Relaxed structures: Au(001) on PbWO4(101) (scheelite structure)

The metal film is strained to fit the substrate, and the learned potential PET-MAD placed it. DFT then relaxed the substrate's upper half and the film's two nearest planes, with the rest of the film rigid.

The substrate's slab alone (48 O, 12 Pb and 12 W atoms), relaxed in r2SCAN+rVV10:
72
Lattice="2.0925 5.0349 0 -19.2184 5.0349 0 0 0 28.7939" pbc="T T F"
O -13.993 3.898 5.5
O -6.89 3.898 5.5
O 0.214 3.898 5.5
Pb -11.497 4.64 5.634
Pb -4.394 4.64 5.634
Pb -16.508 9.675 5.634
O -9.619 3.131 6.036
O -2.516 3.131 6.036
O -14.631 8.166 6.036
O -16.553 5.927 6.412
O -9.449 5.927 6.412
O -2.346 5.927 6.412
W -7.962 3.158 6.676
W -0.858 3.158 6.676
W -12.973 8.193 6.676
O -0.282 1.444 6.915
O -12.396 6.479 6.915
O -5.293 6.479 6.915
O -12.057 3.486 7.589
O -4.953 3.486 7.589
O -17.068 8.52 7.589
W -4.372 1.792 7.921
W -16.487 6.827 7.921
W -9.384 6.827 7.921
O -14.953 4.036 8.241
O -7.85 4.036 8.241
O -0.746 4.036 8.241
O -2.745 1.899 8.644
O -14.86 6.934 8.644
O -7.756 6.934 8.644
O -17.508 5.908 9.067
O -10.404 5.908 9.067
O -3.301 5.908 9.067
Pb -0.826 0.343 9.182
Pb -12.941 5.378 9.182
Pb -5.837 5.378 9.182
Pb -9.306 3.912 10.389
Pb -2.202 3.912 10.389
Pb -14.317 8.947 10.389
O -11.885 3.238 10.479
O -4.782 3.238 10.479
O -16.896 8.273 10.479
O -7.455 2.3 10.931
O -0.352 2.3 10.931
O -12.467 7.335 10.931
O -14.437 5.199 11.332
O -7.333 5.199 11.332
O -0.23 5.199 11.332
W -5.815 2.382 11.645
W -17.929 7.417 11.645
W -10.826 7.417 11.645
O -17.355 5.724 11.99
O -10.252 5.724 11.99
O -3.148 5.724 11.99
O -9.876 2.765 12.655
O -2.772 2.765 12.655
O -14.887 7.8 12.655
W -2.192 1.058 12.89
W -14.306 6.093 12.89
W -7.203 6.093 12.89
O -5.709 3.324 13.133
O -17.824 8.359 13.133
O -10.721 8.359 13.133
O -0.526 1.087 13.52
O -12.641 6.121 13.52
O -5.537 6.121 13.52
Pb -10.817 4.576 13.933
Pb -3.713 4.576 13.933
Pb -15.828 9.611 13.933
O -15.368 5.353 14.068
O -8.264 5.353 14.068
O -1.161 5.353 14.068

The strained film alone (56 Au atoms), relaxed in r2SCAN+rVV10:
56
Lattice="2.0925 5.0349 0 -19.2184 5.0349 0 0 0 28.7939" pbc="T T F"
Au -1.011 2.081 16.056
Au -9.845 2.8 16.056
Au -3.607 3.16 16.056
Au -12.441 3.879 16.056
Au -6.203 4.239 16.056
Au 0.035 4.598 16.056
Au -15.037 4.958 16.056
Au -8.799 5.318 16.056
Au -2.561 5.677 16.056
Au -17.634 6.037 16.056
Au -11.395 6.397 16.056
Au -5.157 6.756 16.056
Au -13.991 7.476 16.056
Au -16.587 8.554 16.056
Au -0.235 0.284 18.253
Au -2.831 1.363 18.253
Au -5.428 2.442 18.253
Au 0.811 2.802 18.253
Au -8.024 3.521 18.253
Au -1.785 3.881 18.253
Au -10.62 4.6 18.253
Au -4.381 4.96 18.253
Au -13.216 5.679 18.253
Au -6.977 6.039 18.253
Au -15.812 6.758 18.253
Au -9.573 7.117 18.253
Au -12.169 8.196 18.253
Au -14.765 9.275 18.253
Au -1.007 2.088 20.461
Au -9.841 2.807 20.461
Au -3.603 3.167 20.461
Au -12.437 3.886 20.461
Au -6.199 4.245 20.461
Au 0.039 4.605 20.461
Au -15.033 4.965 20.461
Au -8.795 5.324 20.461
Au -2.557 5.684 20.461
Au -17.629 6.044 20.461
Au -11.391 6.403 20.461
Au -5.153 6.763 20.461
Au -13.987 7.482 20.461
Au -16.583 8.561 20.461
Au -0.232 0.289 22.511
Au -2.828 1.368 22.511
Au -5.424 2.447 22.511
Au 0.814 2.807 22.511
Au -8.02 3.526 22.511
Au -1.782 3.886 22.511
Au -10.616 4.605 22.511
Au -4.378 4.965 22.511
Au -13.212 5.684 22.511
Au -6.974 6.044 22.511
Au -15.808 6.763 22.511
Au -9.57 7.122 22.511
Au -12.166 8.201 22.511
Au -14.762 9.28 22.511
